Relaxed structures: Fm-3m PbF2(110) on R-3m KSmS2(10-14)

3 cells of PbF2(110) on 2 of KSmS2(10-14), with [1-10] along [1-210]; the film is strained by −1.3% and −1.6% in the plane and +1.6% along its normal. The learned potential PET-MAD placed the film on the substrate, for up to three pairs of terminations. DFT then relaxed up to 6 Å on each side of the interface, with the rest of the substrate held and the rest of the film rigid, and the same atoms of each slab alone.

The interface (54 F, 14 K, 27 Pb, 28 S and 14 Sm atoms), relaxed in r2SCAN+rVV10:
137
Lattice="4.1143 0 0 0 17.3967 0 0 0 51.2" pbc="T T F"
K 0.004 5.795 6.9
S 2.059 8.332 6.877
K 0.004 14.493 6.9
S 2.059 17.031 6.877
Sm 0 1.358 7.249
S 2.057 3.274 7.223
Sm 0 10.056 7.249
S 2.057 11.972 7.223
S 4.114 1.486 9.881
S 4.114 10.185 9.881
Sm 2.057 3.388 9.964
K 2.057 7.685 9.954
Sm 2.057 12.087 9.964
K 2.057 16.383 9.954
S 4.113 5.24 10.145
S 4.113 13.938 10.145
S 2.057 3.343 12.727
S 2.057 12.041 12.727
K 0 0.914 12.893
Sm 0 5.263 12.893
K 0 9.612 12.893
Sm 0 13.962 12.893
S 2.057 7.184 13.059
S 2.057 15.882 13.059
S 0 5.289 15.712
S 0 13.987 15.712
K 2.057 2.86 15.878
Sm 2.057 7.209 15.878
K 2.057 11.559 15.878
Sm 2.057 15.908 15.878
S 0 0.431 16.043
S 0 9.13 16.043
S 2.057 7.235 18.697
S 2.057 15.933 18.697
Sm 0 0.457 18.862
K 0 4.806 18.862
Sm 0 9.155 18.862
K 0 13.505 18.862
S 2.057 2.377 19.028
S 2.057 11.076 19.028
S 0.001 0.449 21.655
S 0.001 9.176 21.708
Sm 2.058 2.363 21.804
K 2.058 6.745 21.83
K 2.058 15.434 21.821
S 0.001 4.277 21.934
Sm 2.058 11.082 21.859
S 0.001 13.004 22.021
S 2.058 2.361 24.599
Sm 0.001 4.218 24.713
S 2.058 11.191 24.694
K 0.002 0.065 24.772
Sm 0.001 13.224 24.833
S 2.059 6.144 24.888
S 2.058 15.049 24.976
K 0.002 8.599 25.167
F 0.002 4.112 27.018
F 0.001 12.71 27.08
F 0.002 0.955 27.492
F 0.001 9.817 27.517
Pb 2.059 16.872 27.548
Pb 2.059 5.591 27.605
F 0.002 6.976 27.602
Pb 2.059 11.177 27.566
F 0.002 15.6 27.751
Pb 0.003 2.438 29.438
F 2.06 0.961 29.583
F 2.06 3.867 29.637
F 2.061 9.796 29.648
F 2.057 12.66 29.6
Pb 4.113 14.101 29.603
F 2.056 15.577 29.601
F 2.062 6.939 29.73
Pb 0.004 8.341 29.655
F 0.004 1.08 31.591
F 0.004 15.511 31.644
F 0.001 3.887 31.722
Pb 2.058 5.348 31.72
F 0.002 6.845 31.74
Pb 2.061 17.017 31.707
F 0.002 9.766 31.786
Pb 2.06 11.202 31.758
F 0.004 12.67 31.762
F 2.062 1.018 33.827
Pb 0.002 2.485 33.827
F 2.057 3.95 33.827
F 2.062 6.817 33.827
Pb 0.002 8.283 33.827
F 2.057 9.749 33.827
F 2.062 12.616 33.827
Pb 0.002 14.082 33.827
F 2.057 15.548 33.827
F 0 1.05 35.944
F 0.005 3.917 35.944
Pb 2.059 5.384 35.944
F 0 6.849 35.944
F 0.005 9.716 35.944
Pb 2.059 11.183 35.944
F 0 12.648 35.944
F 0.005 15.515 35.944
Pb 2.059 16.982 35.944
F 2.062 1.018 38.062
Pb 0.002 2.485 38.061
F 2.057 3.95 38.061
F 2.062 6.817 38.062
Pb 0.002 8.283 38.061
F 2.057 9.749 38.061
F 2.062 12.616 38.062
Pb 0.002 14.082 38.061
F 2.057 15.548 38.061
F 4.105 1.033 40.153
F 0.002 3.927 40.159
Pb 2.049 5.382 40.152
F 4.105 6.832 40.153
F 0.002 9.726 40.159
Pb 2.049 11.181 40.152
F 4.105 12.631 40.153
F 0.002 15.525 40.159
Pb 2.049 16.979 40.152
F 2.062 0.95 42.415
Pb 0 2.479 42.413
F 2.054 4.01 42.412
F 2.062 6.749 42.415
Pb 0 8.278 42.413
F 2.054 9.809 42.412
F 2.062 12.547 42.415
Pb 0 14.077 42.413
F 2.054 15.608 42.412
F 0.006 0.97 44.281
F 0.001 3.98 44.289
Pb 2.051 5.377 44.348
F 0.006 6.769 44.281
F 0.001 9.779 44.289
Pb 2.051 11.176 44.348
F 0.006 12.568 44.281
F 0.001 15.578 44.289
Pb 2.051 16.975 44.348

The strained slab of Fm-3m PbF2(110) alone (54 F and 27 Pb atoms), relaxed in r2SCAN+rVV10:
81
Lattice="4.1143 0 0 0 17.3967 0 0 0 30.24" pbc="T T F"
Pb 2.059 5.374 6.749
Pb 2.054 11.171 6.746
F 0.006 0.963 6.816
F 0.004 3.983 6.814
F 0.006 6.762 6.812
F 4.113 9.776 6.815
F 0.002 12.562 6.812
F 0.002 15.579 6.821
Pb 2.058 16.968 6.751
F 2.059 0.943 8.664
Pb 0.003 2.474 8.666
F 2.062 4.003 8.66
F 2.058 6.743 8.662
Pb 0 8.268 8.669
F 2.055 9.803 8.662
F 2.061 12.535 8.666
Pb 0.004 14.068 8.671
F 2.061 15.604 8.666
F 0.004 1.029 10.917
F 0.003 3.918 10.914
Pb 2.056 5.371 10.918
F 4.113 6.821 10.921
F 0.007 9.718 10.915
Pb 2.059 11.169 10.924
F 4.112 12.62 10.923
F 0.012 15.526 10.919
Pb 2.064 16.974 10.923
F 2.062 1.008 13.001
Pb 0.002 2.475 13
F 2.057 3.94 13
F 2.062 6.807 13.001
Pb 0.002 8.274 13
F 2.057 9.739 13
F 2.062 12.606 13.001
Pb 0.002 14.072 13
F 2.057 15.538 13
F 0 1.041 15.118
F 0.005 3.908 15.118
Pb 2.059 5.374 15.118
F 0 6.84 15.118
F 0.005 9.707 15.118
Pb 2.059 11.173 15.118
F 0 12.638 15.118
F 0.005 15.505 15.118
Pb 2.059 16.972 15.118
F 2.062 1.008 17.235
Pb 0.002 2.475 17.235
F 2.057 3.94 17.235
F 2.062 6.807 17.235
Pb 0.002 8.274 17.235
F 2.057 9.739 17.235
F 2.062 12.606 17.235
Pb 0.002 14.072 17.235
F 2.057 15.538 17.235
F 4.105 1.023 19.326
F 0.002 3.917 19.333
Pb 2.049 5.372 19.326
F 4.105 6.822 19.326
F 0.002 9.716 19.333
Pb 2.049 11.171 19.326
F 4.105 12.621 19.326
F 0.002 15.515 19.333
Pb 2.049 16.97 19.326
F 2.061 0.94 21.589
Pb 0 2.47 21.587
F 2.054 4 21.586
F 2.061 6.739 21.589
Pb 0 8.268 21.587
F 2.054 9.799 21.586
F 2.061 12.538 21.589
Pb 0 14.067 21.587
F 2.054 15.598 21.586
F 0.005 0.96 23.455
F 0.001 3.97 23.463
Pb 2.05 5.367 23.522
F 0.005 6.759 23.455
F 0.001 9.769 23.463
Pb 2.05 11.166 23.522
F 0.005 12.558 23.455
F 0.001 15.568 23.463
Pb 2.05 16.965 23.522
